Relaxed surfaces of CuYO2 (R-3m)

Miller indices refer to the conventional cell with roughly a = 3.5 Å, c = 17.1 Å. A slab's termination, or an adsorbate's site, needn't be the most stable one. Unless it was free, the lattice is the bulk crystal's, which may come from another functional.

A (01-12) slab (5 Cu, 10 O and 5 Y atoms), relaxed in r2SCAN:
20
Lattice="3.5326 0 0 0 6.0226 0 0 0 28.039" pbc="T T F"
O 0 2.243 7.787
Y 1.766 1.116 8.37
Cu 0 3.943 8.361
O 0 5.685 8.842
O 1.766 1.182 10.565
Y 0 5.85 11.115
Cu 1.766 2.886 11.168
O 1.766 4.586 11.766
O 0 0.176 13.388
Cu 0 1.878 14.02
Y 1.766 4.89 14.02
O 0 3.58 14.651
O 1.766 5.193 16.273
Cu 1.766 0.871 16.871
Y 0 3.929 16.924
O 1.766 2.575 17.474
O 0 4.095 19.197
Y 1.766 2.641 19.669
Cu 0 5.836 19.678
O 0 1.514 20.252
